Relaxed structures from a DFT study of AlMe2(OiPr) adsorbed on bare Ni(111)

They can include metastable forms and reference structures, such as a clean host or a free molecule. Learned potentials proposed many of the starting structures, and made any amorphous part.

A slab (AlC5H13Ni64O, net moment 49.1 μB), relaxed in r2SCAN+rVV10 with the first 32 atoms held:
84
Lattice="9.8011 0 0 -4.9006 8.488 0 0 0 30" pbc="T T F"
Ni 0 1.415 5
Ni 2.45 1.415 5
Ni 4.901 1.415 5
Ni 7.351 1.415 5
Ni -1.225 3.537 5
Ni 1.225 3.537 5
Ni 3.675 3.537 5
Ni 6.126 3.537 5
Ni -2.45 5.659 5
Ni 0 5.659 5
Ni 2.45 5.659 5
Ni 4.901 5.659 5
Ni -3.675 7.781 5
Ni -1.225 7.781 5
Ni 1.225 7.781 5
Ni 3.675 7.781 5
Ni 1.225 0.707 7.001
Ni 3.675 0.707 7.001
Ni 6.126 0.707 7.001
Ni 8.576 0.707 7.001
Ni 0 2.829 7.001
Ni 2.45 2.829 7.001
Ni 4.901 2.829 7.001
Ni 7.351 2.829 7.001
Ni -1.225 4.951 7.001
Ni 1.225 4.951 7.001
Ni 3.675 4.951 7.001
Ni 6.126 4.951 7.001
Ni -2.45 7.073 7.001
Ni 0 7.073 7.001
Ni 2.45 7.073 7.001
Ni 4.901 7.073 7.001
Ni 1.238 2.114 8.966
Ni 3.687 2.108 8.992
Ni 6.152 2.103 9.015
Ni 8.579 2.104 9.005
Ni -2.433 4.235 8.987
Ni 0.011 4.248 9.018
Ni 2.457 4.24 8.991
Ni 4.915 4.239 8.995
Ni -3.666 6.37 8.99
Ni -1.21 6.362 8.991
Ni 1.238 6.365 8.988
Ni 3.682 6.358 8.965
Ni -4.891 8.482 8.961
Ni -2.433 8.468 9.029
Ni 0.016 8.477 8.995
Ni 2.452 8.484 9.036
Ni 0.049 1.401 10.935
Ni 3.718 7.738 10.93
Ni 2.467 1.415 10.979
Ni 4.903 1.437 10.964
Ni -1.201 3.535 10.97
Ni 1.249 3.513 10.969
Ni 3.69 3.526 10.976
Ni 6.138 3.541 10.968
Ni -2.466 5.641 10.954
Ni 0.022 5.635 11.022
Ni 2.502 5.626 10.954
Ni 4.917 5.642 10.979
Ni -3.671 7.775 10.999
Ni -1.219 7.772 11.034
Ni 1.247 7.755 11.018
Ni 7.364 1.414 11.159
C 0.012 7.059 12.58
Al 9.134 0.354 12.966
H 0.01 6.03 12.998
H -0.879 7.565 13.009
H 0.898 7.566 13.012
O 7.578 1.205 13.192
H 5.246 2.534 13.401
H 7.407 3.909 13.387
H 5.18 1.025 14.334
C 5.606 2.03 14.308
C 7.119 1.982 14.308
H -0.969 3.307 14.256
C 7.74 3.367 14.282
H -3.782 7.835 14.495
C -4.695 8.412 14.662
H 0.48 0.832 15.208
H 7.463 1.456 15.21
H 5.235 2.588 15.171
H 7.441 3.945 15.159
H 4.45 7.822 15.309

A slab (AlC5H13Ni64O, net moment 49.3 μB), relaxed in r2SCAN+rVV10 with the first 32 atoms held:
84
Lattice="9.8011 0 0 -4.9006 8.488 0 0 0 30" pbc="T T F"
Ni 0 1.415 5
Ni 2.45 1.415 5
Ni 4.901 1.415 5
Ni 7.351 1.415 5
Ni -1.225 3.537 5
Ni 1.225 3.537 5
Ni 3.675 3.537 5
Ni 6.126 3.537 5
Ni -2.45 5.659 5
Ni 0 5.659 5
Ni 2.45 5.659 5
Ni 4.901 5.659 5
Ni -3.675 7.781 5
Ni -1.225 7.781 5
Ni 1.225 7.781 5
Ni 3.675 7.781 5
Ni 1.225 0.707 7.001
Ni 3.675 0.707 7.001
Ni 6.126 0.707 7.001
Ni 8.576 0.707 7.001
Ni 0 2.829 7.001
Ni 2.45 2.829 7.001
Ni 4.901 2.829 7.001
Ni 7.351 2.829 7.001
Ni -1.225 4.951 7.001
Ni 1.225 4.951 7.001
Ni 3.675 4.951 7.001
Ni 6.126 4.951 7.001
Ni -2.45 7.073 7.001
Ni 0 7.073 7.001
Ni 2.45 7.073 7.001
Ni 4.901 7.073 7.001
Ni -1.217 2.124 9.029
Ni 1.233 2.115 8.992
Ni 3.691 2.113 8.995
Ni 6.146 2.109 8.993
Ni -2.433 4.237 8.993
Ni 0.012 4.242 8.994
Ni 4.913 4.243 8.989
Ni 2.46 4.251 9.012
Ni 1.233 6.349 9.031
Ni -3.651 6.352 9.014
Ni -1.209 6.356 8.991
Ni 3.677 6.356 8.997
Ni -4.887 8.478 8.966
Ni -2.436 8.473 8.994
Ni 0.012 8.476 8.971
Ni 2.462 8.475 8.965
Ni 3.71 7.793 10.939
Ni 0.028 1.39 10.979
Ni 2.47 1.397 10.981
Ni 4.917 1.4 10.979
Ni 7.368 1.389 10.994
Ni -1.207 3.51 11.031
Ni 1.263 3.487 10.957
Ni 3.708 3.507 10.973
Ni 6.118 3.503 10.96
Ni 4.933 5.649 10.963
Ni -2.44 5.654 11.03
Ni 0.009 5.653 11.02
Ni -3.662 7.776 10.973
Ni -1.205 7.806 10.959
Ni 1.238 7.801 10.951
Ni 2.468 5.631 11.107
C -1.212 4.939 12.58
H -1.224 3.909 12.999
H -0.327 5.439 13.02
H -2.101 5.451 13.006
Al 2.506 7.537 12.977
O 2.487 5.761 13.138
H 3.713 4.135 13.307
H 1.376 3.416 13.602
C 3.046 4.729 13.959
H 7.146 1.126 14.427
C 1.93 3.833 14.452
C 7.394 0.083 14.636
H 4.668 5.963 14.664
H 2.333 2.998 15.028
H 8.376 0.063 15.119
H 1.235 4.396 15.08
C 3.877 5.329 15.074
H 1.761 8.184 15.351
H 4.347 4.536 15.661
H 3.256 5.931 15.742

A slab (AlC5H13Ni64O, net moment 49.1 μB), relaxed in r2SCAN+rVV10 with the first 32 atoms held:
84
Lattice="9.8011 0 0 -4.9006 8.488 0 0 0 30" pbc="T T F"
Ni 0 1.415 5
Ni 2.45 1.415 5
Ni 4.901 1.415 5
Ni 7.351 1.415 5
Ni -1.225 3.537 5
Ni 1.225 3.537 5
Ni 3.675 3.537 5
Ni 6.126 3.537 5
Ni -2.45 5.659 5
Ni 0 5.659 5
Ni 2.45 5.659 5
Ni 4.901 5.659 5
Ni -3.675 7.781 5
Ni -1.225 7.781 5
Ni 1.225 7.781 5
Ni 3.675 7.781 5
Ni 1.225 0.707 7.001
Ni 3.675 0.707 7.001
Ni 6.126 0.707 7.001
Ni 8.576 0.707 7.001
Ni 0 2.829 7.001
Ni 2.45 2.829 7.001
Ni 4.901 2.829 7.001
Ni 7.351 2.829 7.001
Ni -1.225 4.951 7.001
Ni 1.225 4.951 7.001
Ni 3.675 4.951 7.001
Ni 6.126 4.951 7.001
Ni -2.45 7.073 7.001
Ni 0 7.073 7.001
Ni 2.45 7.073 7.001
Ni 4.901 7.073 7.001
Ni 0.008 0.001 8.992
Ni 7.353 0.001 9.033
Ni -1.216 2.111 8.987
Ni 1.23 2.102 9.013
Ni 3.683 2.115 8.959
Ni 6.157 2.105 8.996
Ni -2.444 4.231 8.989
Ni 0.01 4.236 8.991
Ni 2.466 4.236 8.989
Ni 4.918 4.227 8.989
Ni -3.666 6.362 8.98
Ni -1.21 6.367 8.992
Ni 1.239 6.375 9.011
Ni 3.686 6.371 8.992
Ni -2.435 8.484 8.988
Ni 0.028 8.478 8.998
Ni 4.9 1.434 10.908
Ni 3.716 7.728 10.95
Ni 0.022 1.41 11.031
Ni 2.477 1.407 10.97
Ni 1.261 3.537 10.961
Ni 3.694 3.523 10.971
Ni 6.132 3.531 10.986
Ni -1.207 3.565 10.952
Ni 0.01 5.636 10.969
Ni 2.484 5.629 10.976
Ni 4.932 5.639 10.972
Ni -2.439 5.651 10.969
Ni -3.641 7.756 10.968
Ni -1.221 7.777 10.969
Ni 7.41 1.445 11.104
Ni 1.237 7.739 11.13
H -0.082 1.446 12.783
C 8.575 1.505 12.768
Al 5.855 1.195 12.992
O 1.145 7.927 13.159
H -1.401 2.427 13.337
H -0.106 5.517 13.319
H 2.412 5.522 13.33
H 8.329 0.65 13.411
C -0.109 6.156 14.216
C 2.406 6.164 14.224
H -1.007 6.776 14.184
H 3.303 6.785 14.199
C 1.146 7.005 14.252
H 5.844 3.236 14.522
C 5.709 2.163 14.681
H 4.717 2.024 15.121
H -0.161 5.499 15.088
H 2.455 5.508 15.096
H 1.14 7.612 15.169
H 6.448 1.834 15.418

A slab (AlC5H13Ni64O, net moment 49.3 μB), relaxed in r2SCAN+rVV10 with the first 32 atoms held:
84
Lattice="9.8011 0 0 -4.9006 8.488 0 0 0 30" pbc="T T F"
Ni 0 1.415 5
Ni 2.45 1.415 5
Ni 4.901 1.415 5
Ni 7.351 1.415 5
Ni -1.225 3.537 5
Ni 1.225 3.537 5
Ni 3.675 3.537 5
Ni 6.126 3.537 5
Ni -2.45 5.659 5
Ni 0 5.659 5
Ni 2.45 5.659 5
Ni 4.901 5.659 5
Ni -3.675 7.781 5
Ni -1.225 7.781 5
Ni 1.225 7.781 5
Ni 3.675 7.781 5
Ni 1.225 0.707 7.001
Ni 3.675 0.707 7.001
Ni 6.126 0.707 7.001
Ni 8.576 0.707 7.001
Ni 0 2.829 7.001
Ni 2.45 2.829 7.001
Ni 4.901 2.829 7.001
Ni 7.351 2.829 7.001
Ni -1.225 4.951 7.001
Ni 1.225 4.951 7.001
Ni 3.675 4.951 7.001
Ni 6.126 4.951 7.001
Ni -2.45 7.073 7.001
Ni 0 7.073 7.001
Ni 2.45 7.073 7.001
Ni 4.901 7.073 7.001
Ni -1.218 2.117 8.993
Ni 1.24 2.114 8.995
Ni 3.696 2.107 8.991
Ni 6.132 2.124 9.03
Ni -2.439 4.241 8.995
Ni 2.463 4.242 8.988
Ni 4.917 4.237 8.992
Ni 0.01 4.256 9.019
Ni -1.214 6.346 9.035
Ni -3.658 6.356 8.989
Ni 1.225 6.355 9.005
Ni 3.697 6.351 9.018
Ni -4.888 8.473 8.99
Ni -2.442 8.476 8.964
Ni 0.012 8.477 8.96
Ni 2.463 8.479 8.964
Ni -1.222 7.806 10.929
Ni 1.26 7.795 10.934
Ni 0.018 1.396 10.978
Ni 2.464 1.401 10.979
Ni 4.918 1.385 10.998
Ni 7.38 1.392 10.98
Ni -1.184 3.493 10.962
Ni 1.254 3.509 10.969
Ni 3.671 3.499 10.955
Ni 6.144 3.511 11.032
Ni 2.481 5.645 10.974
Ni -2.439 5.653 11.019
Ni 4.912 5.653 11.026
Ni -3.659 7.806 10.955
Ni 3.688 7.777 10.971
Ni 0.027 5.638 11.162
C 6.136 4.941 12.581
H 6.127 3.913 13.002
H -2.782 5.45 13.015
H 5.245 5.452 13.004
Al -0.004 7.714 12.964
O -0.044 5.941 13.197
H 0.049 3.253 13.407
H 2.265 4.53 13.41
C -0.247 3.81 14.306
H -1.334 3.905 14.306
C 1.933 5.072 14.306
C 0.418 5.17 14.316
H 2.392 6.064 14.292
H 4.919 1.286 14.479
C 4.959 0.208 14.654
H 0.052 3.225 15.178
H 2.295 4.531 15.183
H 0.104 5.717 15.216
H 0.98 8.482 15.204
H -0.784 8.43 15.301

A slab (AlC5H13Ni64O, net moment 49.2 μB), relaxed in r2SCAN+rVV10 with the first 32 atoms held:
84
Lattice="9.8011 0 0 -4.9006 8.488 0 0 0 30" pbc="T T F"
Ni 0 1.415 5
Ni 2.45 1.415 5
Ni 4.901 1.415 5
Ni 7.351 1.415 5
Ni -1.225 3.537 5
Ni 1.225 3.537 5
Ni 3.675 3.537 5
Ni 6.126 3.537 5
Ni -2.45 5.659 5
Ni 0 5.659 5
Ni 2.45 5.659 5
Ni 4.901 5.659 5
Ni -3.675 7.781 5
Ni -1.225 7.781 5
Ni 1.225 7.781 5
Ni 3.675 7.781 5
Ni 1.225 0.707 7.001
Ni 3.675 0.707 7.001
Ni 6.126 0.707 7.001
Ni 8.576 0.707 7.001
Ni 0 2.829 7.001
Ni 2.45 2.829 7.001
Ni 4.901 2.829 7.001
Ni 7.351 2.829 7.001
Ni -1.225 4.951 7.001
Ni 1.225 4.951 7.001
Ni 3.675 4.951 7.001
Ni 6.126 4.951 7.001
Ni -2.45 7.073 7.001
Ni 0 7.073 7.001
Ni 2.45 7.073 7.001
Ni 4.901 7.073 7.001
Ni -1.214 2.12 8.988
Ni 1.25 2.11 9.021
Ni 3.681 2.107 8.992
Ni 6.131 2.11 8.991
Ni 0.012 4.238 8.966
Ni 2.459 4.235 8.989
Ni 4.914 4.236 8.983
Ni -2.433 4.254 9.008
Ni -3.649 6.355 9.006
Ni -1.219 6.372 9.026
Ni 1.234 6.366 8.964
Ni 3.683 6.357 8.99
Ni -4.885 8.477 8.993
Ni -2.434 8.474 8.997
Ni 0.002 8.466 8.995
Ni 2.449 8.476 8.992
Ni 0.054 5.635 10.916
Ni -3.706 7.767 10.95
Ni -0.005 1.404 10.977
Ni 2.458 1.398 11.039
Ni 4.957 1.415 10.955
Ni 7.373 1.401 10.975
Ni -1.189 3.509 10.959
Ni 1.243 3.527 10.976
Ni 3.691 3.54 10.961
Ni 6.133 3.509 10.966
Ni 2.466 5.644 10.976
Ni 4.892 5.643 10.965
Ni 1.254 7.755 10.975
Ni 3.682 7.769 10.978
Ni -2.453 5.63 11.097
Ni -1.21 7.81 11.11
C 3.16 0.351 12.776
H 2.561 1.327 12.791
Al -0.715 6.299 12.994
O -2.347 5.612 13.121
H 6.371 3.883 13.261
H 4.049 0.635 13.351
H -2.382 8.212 13.412
H 4.887 5.837 13.605
C 6.694 4.708 13.927
C 5.463 5.424 14.441
H 1.071 7.369 14.46
H -1.376 3.612 14.596
C 0.247 6.675 14.65
C -2.243 4.122 15.024
H 4.816 4.737 14.991
H 0.683 5.759 15.059
H 5.748 6.246 15.102
H -0.399 7.11 15.418
H 6.989 3.395 15.606
H -1.892 4.905 15.7

A slab (AlC5H13Ni64O, net moment 49.2 μB), relaxed in r2SCAN+rVV10 with the first 32 atoms held:
84
Lattice="9.8011 0 0 -4.9006 8.488 0 0 0 30" pbc="T T F"
Ni 0 1.415 5
Ni 2.45 1.415 5
Ni 4.901 1.415 5
Ni 7.351 1.415 5
Ni -1.225 3.537 5
Ni 1.225 3.537 5
Ni 3.675 3.537 5
Ni 6.126 3.537 5
Ni -2.45 5.659 5
Ni 0 5.659 5
Ni 2.45 5.659 5
Ni 4.901 5.659 5
Ni -3.675 7.781 5
Ni -1.225 7.781 5
Ni 1.225 7.781 5
Ni 3.675 7.781 5
Ni 1.225 0.707 7.001
Ni 3.675 0.707 7.001
Ni 6.126 0.707 7.001
Ni 8.576 0.707 7.001
Ni 0 2.829 7.001
Ni 2.45 2.829 7.001
Ni 4.901 2.829 7.001
Ni 7.351 2.829 7.001
Ni -1.225 4.951 7.001
Ni 1.225 4.951 7.001
Ni 3.675 4.951 7.001
Ni 6.126 4.951 7.001
Ni -2.45 7.073 7.001
Ni 0 7.073 7.001
Ni 2.45 7.073 7.001
Ni 4.901 7.073 7.001
Ni 1.239 2.11 8.989
Ni 3.687 2.116 8.966
Ni 6.145 2.104 9.001
Ni 8.575 2.102 9.014
Ni -2.442 4.234 8.991
Ni 0.014 4.24 8.995
Ni 2.468 4.241 8.993
Ni 4.916 4.249 9.018
Ni -3.665 6.362 8.992
Ni -1.21 6.369 8.991
Ni 1.244 6.36 8.967
Ni 3.687 6.365 8.989
Ni -4.892 8.476 8.994
Ni -2.442 8.469 9.031
Ni 0.016 8.483 8.963
Ni 2.474 8.482 9.031
Ni 4.887 1.4 10.938
Ni 1.221 7.742 10.939
Ni 0.038 1.439 10.956
Ni 2.473 1.417 10.98
Ni -1.192 3.54 10.968
Ni 1.25 3.526 10.981
Ni 3.692 3.515 10.972
Ni 6.141 3.536 10.971
Ni -2.395 5.636 10.958
Ni 0.024 5.644 10.98
Ni 2.438 5.629 10.957
Ni 4.92 5.639 11.025
Ni -3.643 7.772 11.033
Ni -1.193 7.775 10.996
Ni 3.693 7.758 11.022
Ni 7.377 1.414 11.125
C 4.914 7.073 12.584
Al 5.674 0.408 12.974
H 4.912 6.047 13.006
H -3.992 7.578 13.006
H 4.034 7.587 13.021
O 7.225 1.278 13.146
H 6.567 3.849 13.436
H -1.101 2.602 13.602
C 7.798 2.199 14.086
C 6.839 3.338 14.369
H -1.052 7.872 14.43
C -0.107 8.379 14.642
H 5.923 2.968 14.84
H 7.297 4.075 15.033
H 8.882 0.631 15.096
H 0.521 7.69 15.214
H 4.577 0.753 15.28
C 8.197 1.444 15.34
H 7.315 1.023 15.828
H -1.108 2.114 16.045

A slab (AlC5H13Ni64O, net moment 49.4 μB), relaxed in r2SCAN+rVV10 with the first 32 atoms held:
84
Lattice="9.8011 0 0 -4.9006 8.488 0 0 0 30" pbc="T T F"
Ni 0 1.415 5
Ni 2.45 1.415 5
Ni 4.901 1.415 5
Ni 7.351 1.415 5
Ni -1.225 3.537 5
Ni 1.225 3.537 5
Ni 3.675 3.537 5
Ni 6.126 3.537 5
Ni -2.45 5.659 5
Ni 0 5.659 5
Ni 2.45 5.659 5
Ni 4.901 5.659 5
Ni -3.675 7.781 5
Ni -1.225 7.781 5
Ni 1.225 7.781 5
Ni 3.675 7.781 5
Ni 1.225 0.707 7.001
Ni 3.675 0.707 7.001
Ni 6.126 0.707 7.001
Ni 8.576 0.707 7.001
Ni 0 2.829 7.001
Ni 2.45 2.829 7.001
Ni 4.901 2.829 7.001
Ni 7.351 2.829 7.001
Ni -1.225 4.951 7.001
Ni 1.225 4.951 7.001
Ni 3.675 4.951 7.001
Ni 6.126 4.951 7.001
Ni -2.45 7.073 7.001
Ni 0 7.073 7.001
Ni 2.45 7.073 7.001
Ni 4.901 7.073 7.001
Ni -1.211 2.114 8.985
Ni 1.24 2.11 8.984
Ni 3.687 2.116 8.999
Ni 6.141 2.124 8.988
Ni 0.009 4.24 8.982
Ni 2.466 4.237 8.991
Ni 4.92 4.235 8.967
Ni -2.44 4.255 9.008
Ni -3.644 6.368 9.031
Ni -1.229 6.355 9.009
Ni 1.233 6.36 8.991
Ni 3.689 6.364 8.96
Ni -4.873 8.466 9.016
Ni -2.453 8.466 9.021
Ni 0.006 8.479 8.99
Ni 2.471 8.479 8.988
Ni 4.893 5.639 10.876
Ni 0.015 1.42 10.959
Ni 2.482 1.424 10.965
Ni 4.93 1.406 10.979
Ni 7.373 1.402 10.971
Ni -1.188 3.498 10.956
Ni 1.252 3.525 10.968
Ni 3.699 3.533 11.001
Ni 6.141 3.514 10.957
Ni 0.051 5.648 10.959
Ni 2.468 5.654 10.965
Ni -1.176 7.793 10.954
Ni 1.251 7.776 10.976
Ni 3.675 7.763 10.964
Ni -2.387 5.613 11.154
Ni -3.669 7.796 11.192
Al 5.928 6.126 12.922
H 3.937 3.991 13.014
C -1.849 5.444 13.194
H -0.871 5.938 13.16
H 0.558 0.5 13.297
H -1.708 4.381 13.4
C -3.637 8.158 13.358
H 2.271 0.057 13.519
H 2.365 5.565 14.049
C 4.095 4.289 14.091
O 4.994 5.365 14.143
H -2.254 5.84 14.152
H 5.622 2.788 14.328
H -3.931 7.687 14.321
H 2.019 3.897 14.543
C 2.741 4.713 14.624
H 3.99 2.229 14.73
C 4.676 3.077 14.794
H 2.825 5.012 15.671
H 4.86 3.304 15.847

A slab (AlC5H13Ni64O, net moment 49.6 μB), relaxed in r2SCAN+rVV10 with the first 32 atoms held:
84
Lattice="9.8011 0 0 -4.9006 8.488 0 0 0 30" pbc="T T F"
Ni 0 1.415 5
Ni 2.45 1.415 5
Ni 4.901 1.415 5
Ni 7.351 1.415 5
Ni -1.225 3.537 5
Ni 1.225 3.537 5
Ni 3.675 3.537 5
Ni 6.126 3.537 5
Ni -2.45 5.659 5
Ni 0 5.659 5
Ni 2.45 5.659 5
Ni 4.901 5.659 5
Ni -3.675 7.781 5
Ni -1.225 7.781 5
Ni 1.225 7.781 5
Ni 3.675 7.781 5
Ni 1.225 0.707 7.001
Ni 3.675 0.707 7.001
Ni 6.126 0.707 7.001
Ni 8.576 0.707 7.001
Ni 0 2.829 7.001
Ni 2.45 2.829 7.001
Ni 4.901 2.829 7.001
Ni 7.351 2.829 7.001
Ni -1.225 4.951 7.001
Ni 1.225 4.951 7.001
Ni 3.675 4.951 7.001
Ni 6.126 4.951 7.001
Ni -2.45 7.073 7.001
Ni 0 7.073 7.001
Ni 2.45 7.073 7.001
Ni 4.901 7.073 7.001
Ni -1.203 2.107 8.998
Ni 1.223 2.104 8.994
Ni 3.69 2.118 8.965
Ni 6.142 2.11 8.993
Ni -2.437 4.234 8.989
Ni 0.014 4.232 8.986
Ni 2.46 4.23 8.992
Ni 4.908 4.237 8.993
Ni -3.667 6.373 9.01
Ni -1.216 6.362 8.99
Ni 1.235 6.358 8.982
Ni 3.692 6.365 8.988
Ni -2.454 8.468 8.995
Ni 0.007 8.48 8.983
Ni 2.468 8.48 8.984
Ni 0.025 0.005 9.056
Ni 2.487 1.399 10.881
Ni 4.92 1.393 10.963
Ni 7.347 1.395 10.959
Ni -1.22 3.548 10.964
Ni 1.25 3.537 10.958
Ni 3.693 3.516 10.999
Ni 6.142 3.525 10.97
Ni -2.42 5.631 10.963
Ni 2.462 5.648 10.972
Ni 4.906 5.631 10.96
Ni 0.022 5.65 10.972
Ni 3.671 7.746 10.964
Ni -1.19 7.766 10.973
Ni 1.237 7.761 10.972
Ni -3.647 7.753 11.147
Ni -0.007 1.444 11.16
H 3.471 3.223 12.896
Al 1.471 0.999 12.992
H -3.717 6.685 12.957
C -0.601 1.77 13.125
H 8.284 1.173 13.222
H -0.864 2.832 13.206
C -3.595 7.583 13.591
H 4.984 1.618 13.974
C 3.314 2.974 13.996
H -0.107 1.597 14.107
O 2.369 1.959 14.101
H 1.869 4.559 14.184
H -2.681 7.402 14.166
H 5.337 7.561 14.26
H 5.417 3.29 14.381
C 4.661 2.512 14.516
H 3.538 5.058 14.515
C 2.813 4.251 14.643
H 4.588 2.266 15.578
H 2.645 4.089 15.71

A slab (AlC5H13Ni64O, net moment 49.3 μB), relaxed in r2SCAN+rVV10 with the first 32 atoms held:
84
Lattice="9.8011 0 0 -4.9006 8.488 0 0 0 30" pbc="T T F"
Ni 0 1.415 5
Ni 2.45 1.415 5
Ni 4.901 1.415 5
Ni 7.351 1.415 5
Ni -1.225 3.537 5
Ni 1.225 3.537 5
Ni 3.675 3.537 5
Ni 6.126 3.537 5
Ni -2.45 5.659 5
Ni 0 5.659 5
Ni 2.45 5.659 5
Ni 4.901 5.659 5
Ni -3.675 7.781 5
Ni -1.225 7.781 5
Ni 1.225 7.781 5
Ni 3.675 7.781 5
Ni 1.225 0.707 7.001
Ni 3.675 0.707 7.001
Ni 6.126 0.707 7.001
Ni 8.576 0.707 7.001
Ni 0 2.829 7.001
Ni 2.45 2.829 7.001
Ni 4.901 2.829 7.001
Ni 7.351 2.829 7.001
Ni -1.225 4.951 7.001
Ni 1.225 4.951 7.001
Ni 3.675 4.951 7.001
Ni 6.126 4.951 7.001
Ni -2.45 7.073 7.001
Ni 0 7.073 7.001
Ni 2.45 7.073 7.001
Ni 4.901 7.073 7.001
Ni 4.912 0.002 9.002
Ni -1.212 2.111 8.988
Ni 1.242 2.104 9.003
Ni 3.683 2.117 9
Ni 6.13 2.111 9.002
Ni -2.445 4.239 8.989
Ni 0.018 4.234 8.983
Ni 2.474 4.238 9.003
Ni 4.904 4.242 8.999
Ni -3.665 6.36 8.991
Ni -1.218 6.364 8.989
Ni 1.241 6.36 8.988
Ni 3.688 6.364 8.983
Ni -4.892 8.478 8.983
Ni -2.447 8.486 8.999
Ni 2.466 8.479 8.986
Ni 0.014 1.402 10.98
Ni 2.476 1.408 11.042
Ni 4.918 1.405 11.041
Ni 7.375 1.408 10.965
Ni -1.198 3.518 10.969
Ni 1.22 3.54 10.961
Ni 3.694 3.518 11.042
Ni 6.168 3.535 10.953
Ni -2.424 5.643 11.002
Ni 0.03 5.644 10.969
Ni 2.468 5.652 10.98
Ni 4.911 5.655 10.972
Ni -1.202 7.745 10.953
Ni -3.667 7.774 10.971
Ni 1.243 7.763 10.965
Ni 3.69 7.772 10.991
C 3.704 2.106 12.607
H -2.231 5.534 12.826
H 2.825 1.589 13.044
H 4.599 1.589 13.018
H 3.712 3.126 13.043
Al 5.024 7.004 13.054
H 2.793 8.316 13.569
C -2.432 5.653 13.946
H 6.446 3.712 14.017
H -1.221 7.429 14.006
O -3.62 6.336 14.143
C 3.595 7.83 14.129
H -1.601 3.683 14.273
H -0.31 5.93 14.267
C 7.283 4.238 14.484
C -1.252 6.443 14.478
H 8.95 0.09 14.788
H 3.146 7.054 14.759
H 7.119 4.26 15.564
H -1.351 6.579 15.557

The free adsorbate (AlC5H13O), relaxed in r2SCAN+rVV10:
20
AlC5H13O
Al 0.903 1.021 -0.385
C 0.91 2.958 -0.52
H 1.446 3.413 0.318
H -0.097 3.377 -0.536
H 1.426 3.293 -1.425
C 2.534 -0.047 -0.347
H 3.429 0.561 -0.501
H 2.531 -0.825 -1.116
H 2.653 -0.565 0.609
C -2.605 -0.724 0.521
C -1.269 -0.942 -0.169
C -0.403 -1.936 0.589
O -0.628 0.307 -0.311
H -3.167 -1.658 0.59
H -3.201 0.003 -0.031
H -2.445 -0.34 1.531
H -1.459 -1.341 -1.176
H 0.541 -2.111 0.072
H -0.185 -1.553 1.59
H -0.915 -2.894 0.696

A slab (AlC5H13Ni64O, net moment 38.9 μB), relaxed in rev-vdW-DF2 with the first 32 atoms held:
84
Lattice="9.8913 0 0 -4.9457 8.5661 0 0 0 30.276" pbc="T T F"
Ni 0 1.428 5.046
Ni 2.472 1.428 5.046
Ni 4.946 1.428 5.046
Ni 7.419 1.428 5.046
Ni -1.236 3.57 5.046
Ni 1.236 3.57 5.046
Ni 3.709 3.57 5.046
Ni 6.182 3.57 5.046
Ni -2.473 5.711 5.046
Ni 0 5.711 5.046
Ni 2.473 5.711 5.046
Ni 4.946 5.711 5.046
Ni -3.709 7.853 5.046
Ni -1.236 7.853 5.046
Ni 1.236 7.853 5.046
Ni 3.709 7.853 5.046
Ni 1.236 0.714 7.065
Ni 3.709 0.714 7.065
Ni 6.182 0.714 7.065
Ni 8.655 0.714 7.065
Ni 0 2.855 7.065
Ni 2.472 2.855 7.065
Ni 4.946 2.855 7.065
Ni 7.419 2.855 7.065
Ni -1.236 4.997 7.065
Ni 1.236 4.997 7.065
Ni 3.709 4.997 7.065
Ni 6.182 4.997 7.065
Ni -2.473 7.138 7.065
Ni 0 7.138 7.065
Ni 2.473 7.138 7.065
Ni 4.946 7.138 7.065
Ni 3.71 6.431 9.044
Ni -1.231 2.135 9.069
Ni 1.242 2.135 9.069
Ni 3.715 2.136 9.079
Ni 6.192 2.142 9.076
Ni -2.468 4.301 9.1
Ni 0.005 4.28 9.067
Ni 2.484 4.28 9.075
Ni 4.957 4.272 9.05
Ni -3.677 6.434 9.129
Ni -1.245 6.415 9.096
Ni 1.236 6.424 9.072
Ni -4.923 8.545 9.107
Ni -2.485 8.551 9.107
Ni -0.001 8.561 9.075
Ni 2.483 8.564 9.075
Ni 4.908 5.689 10.98
Ni -0.003 1.438 11.055
Ni 2.488 1.442 11.057
Ni 4.958 1.427 11.077
Ni 7.422 1.422 11.074
Ni -1.217 3.537 11.053
Ni 1.25 3.566 11.066
Ni 3.716 3.567 11.088
Ni 6.176 3.561 11.063
Ni 0.035 5.706 11.054
Ni 2.475 5.711 11.062
Ni 3.694 7.837 11.068
Ni -1.212 7.865 11.053
Ni 1.245 7.855 11.074
Ni -2.414 5.667 11.282
Ni -3.724 7.883 11.32
Al 5.953 6.192 13.014
H 3.962 4.07 13.226
H -0.866 5.951 13.245
C -1.882 5.523 13.306
H 0.526 0.561 13.384
C -3.706 8.289 13.402
H 2.252 0.104 13.6
H -1.812 4.46 13.579
H -2.269 6.027 14.228
C 4.159 4.382 14.294
O 5.045 5.49 14.297
H 2.394 5.631 14.319
H -4.02 7.763 14.341
H 5.737 2.909 14.489
H 2.108 3.954 14.863
C 2.822 4.793 14.891
H 4.127 2.323 14.98
C 4.802 3.194 14.995
H 2.953 5.114 15.936
H 5.031 3.446 16.042
